Relaxed structures from a DFT study of the aqueous cleavage of the Si-B bond of SiH2(OH)-BH3⁻ (a cluster model of boron-doped silicon) by OH⁻; 3 further explicit waters

They can include metastable forms and fragments. Learned potentials proposed many of the starting structures.

The reactants' complex (1 B, 13 H, 5 O and 1 Si atoms, charge -2, singlet), relaxed in B3LYP-D4 in a continuum of water:
20
pbc="F F F"
O -0.344 0.864 0.535
Si 0.752 1.203 -0.653
B 1.24 -0.282 -1.914
O -2.167 -0.881 0.007
O -0.152 -2.765 -0.139
O -1.148 2.776 2.084
O 0.557 -1.036 2.159
H -1.468 -0.15 0.18
H 1.979 1.796 0.03
H 0.245 2.429 -1.402
H 0.233 -0.687 -2.514
H 1.763 -1.226 -1.296
H 2.065 0.148 -2.737
H -2.55 -0.669 -0.857
H 0.495 -2.252 -0.664
H -0.945 -2.175 -0.128
H -0.811 2.03 1.473
H -0.408 2.958 2.681
H 0.237 -0.277 1.581
H 0.427 -1.805 1.573

The products' complex (1 B, 13 H, 5 O and 1 Si atoms, charge -2, singlet), relaxed in B3LYP-D4 in a continuum of water:
20
pbc="F F F"
O -0.146 -1.558 1.382
Si 0.965 -1.79 0.156
B -0.862 1.673 2.07
O 1.603 1.695 -0.426
O -1.638 0.439 -1.104
O 0.276 -1.6 -3.534
O 0.782 -0.781 -1.074
H 1.328 0.777 -0.703
H 2.329 -1.663 0.757
H 0.755 -3.22 -0.213
H 0.028 0.873 2.4
H -1.807 1.063 1.551
H -1.264 2.268 3.078
H 0.936 1.941 0.241
H -0.759 -0.027 -1.114
H -1.697 0.785 -0.194
H -0.668 -1.428 -3.66
H 0.466 -1.3 -2.595
H -0.229 -0.64 1.718
H -0.398 2.493 1.264

An intermediate (1 B, 13 H, 5 O and 1 Si atoms, charge -2, singlet), relaxed in B3LYP-D4 in a continuum of water:
20
pbc="F F F"
O -1.858 -0.751 -1.002
Si -1.089 0.262 -1.942
B 0.828 1.669 -1.336
O 2.405 0.435 1.584
O 0.397 -1.053 2.309
O -0.157 -2.574 0.191
O -1.93 0.057 1.643
H -0.007 0.797 -0.854
H -0.326 -0.35 -3.054
H -1.867 1.44 -2.387
H 0.572 1.905 -2.505
H 0.621 2.609 -0.591
H 1.886 1.082 -1.191
H 2.173 0.709 0.683
H 1.628 -0.152 1.887
H 0.478 -1.485 3.171
H -0.786 -1.974 -0.28
H 0.078 -2.059 1.021
H -1.976 -0.213 0.694
H -1.069 -0.351 1.961
